Relaxed surfaces of Ag2Cd2GaAsTe6 (Cm)

Miller indices refer to the conventional cell with roughly a = 7.5 Å, b = 13.0 Å, c = 7.8 Å, beta = 97.0°. A slab's termination, or an adsorbate's site, needn't be the most stable one. Unless it was free, the lattice is the bulk crystal's, which may come from another functional.

A (010) slab (4 Ag, 2 As, 4 Cd, 2 Ga and 12 Te atoms), relaxed in r2SCAN:
24
Lattice="7.555 0 0 0.9598 7.7763 0 0 0 25.3895" pbc="T T F"
Te 2.501 5.336 7.23
Te 5.217 1.007 7.334
Cd 4.603 3.631 7.803
Ag 3.835 7.544 8.161
Te 1.258 1.83 9.292
Te 6.32 5.249 9.311
Ga 1.271 4.502 9.381
As 6.569 0.461 9.531
Ag 2.471 0.374 11.356
Te 2.501 5.418 11.526
Te 5.128 1.328 11.579
Cd 5.068 4.168 11.595
Te 1.35 1.328 13.81
Cd 1.291 4.168 13.794
Te 6.279 5.418 13.864
Ag 6.248 0.374 14.034
As 2.791 0.461 15.858
Ga 5.049 4.502 16.008
Te 5.036 1.83 16.098
Te 2.543 5.249 16.079
Ag 7.612 7.544 17.228
Cd 0.826 3.631 17.587
Te 1.44 1.007 18.055
Te 6.278 5.336 18.16

A (100) slab (6 Ag, 3 As, 6 Cd, 3 Ga and 18 Te atoms), relaxed in r2SCAN with the first 12 atoms held:
36
Lattice="7.8353 0 0 0 13.2101 0 0 0 23.8501" pbc="T T F"
Ga 2.868 6.605 10.949
Cd 3.241 2.192 11.005
Cd 3.241 11.018 11.005
Te 5.497 6.605 11.287
Te 6.037 2.106 11.407
Te 6.037 11.104 11.407
Te 1.896 0 12.142
Te 1.824 4.47 12.071
Te 1.824 8.741 12.071
Ag 6.846 4.52 12.634
Ag 6.846 8.69 12.634
As 6.628 0 12.901
Te 6.39 0 7.042
Te 6.815 4.577 7.603
Te 6.815 8.633 7.603
Ga 4.019 0 7.835
Cd 4.135 4.308 8.026
Cd 4.135 8.902 8.026
Te 2.484 2.063 8.201
Te 2.484 11.147 8.201
Te 2.543 6.605 8.321
Ag 6.977 2.054 8.798
Ag 6.977 11.156 8.798
As 7.223 6.605 9.266
Ga 2.451 0 14.713
Cd 2.492 4.433 14.865
Cd 2.492 8.777 14.865
Te 5.134 0 15.08
Te 5.472 4.603 15.077
Te 5.472 8.608 15.077
Ag 6.828 2.246 15.434
Ag 6.828 10.964 15.434
Te 1.621 2.061 16.069
Te 1.621 11.149 16.069
Te 1.26 6.605 16.293
As 6.429 6.605 16.504

A (110) slab (4 Ag, 2 As, 4 Cd, 2 Ga and 12 Te atoms), relaxed in r2SCAN with the first 8 atoms held:
24
Lattice="7.6089 0 0 0.4765 7.8208 0 0 0 25.9569" pbc="T T F"
Te 1.179 1.364 11.576
Cd 3.724 2.557 11.67
Te 3.621 5.364 11.976
As 1.093 6.11 12.236
Te 5.089 1.053 13.721
Ga 7.56 1.949 13.799
Te 7.553 4.584 14.092
Ag 5.161 6.08 14.235
Te 3.97 5.259 7.22
Te 1.257 1.629 7.277
Ga 3.346 2.926 7.93
Ag 2.032 6.891 8.356
Te 4.964 1.479 9.37
Cd 7.512 2.828 9.443
Ag 4.791 6.424 9.592
Te 7.573 5.63 9.89
Te 1.126 0.818 15.924
Cd 3.811 1.908 16.11
Ag 1.217 5.769 16.295
Te 3.883 4.875 16.392
Cd 7.002 2.139 17.67
Te 4.756 0.622 18.535
Te 7.455 4.777 18.538
As 5.016 5.733 18.618

A (001) slab (4 Ag, 2 As, 4 Cd, 2 Ga and 12 Te atoms), relaxed in r2SCAN with the first 12 atoms held:
24
Lattice="7.555 0 0 3.7775 6.605 0 0 0 27.2295" pbc="T T F"
Te 0.329 0 10.75
Te 4.159 2.106 11.3
Te 7.937 4.499 11.3
As 5.57 0 12.07
Ag 1.501 2.085 12.253
Ag 5.279 4.52 12.253
Te 8.153 2.135 14.976
Te 4.376 4.47 14.976
Te 4.436 0 15.057
Ga 6.911 0 15.875
Cd 3.144 2.192 16.253
Cd 6.921 4.413 16.253
Te 5.443 0 7.155
Te 1.557 2.141 7.241
Te 5.334 4.464 7.241
Ga 0.324 0 8.027
Cd 4.138 2.172 8.381
Cd 7.915 4.433 8.381
Te 6.816 0 18.622
Te 3.313 2.082 19.133
Te 7.091 4.523 19.133
Ag 8.22 2.115 19.428
Ag 4.442 4.49 19.428
As 4.606 0 20.057
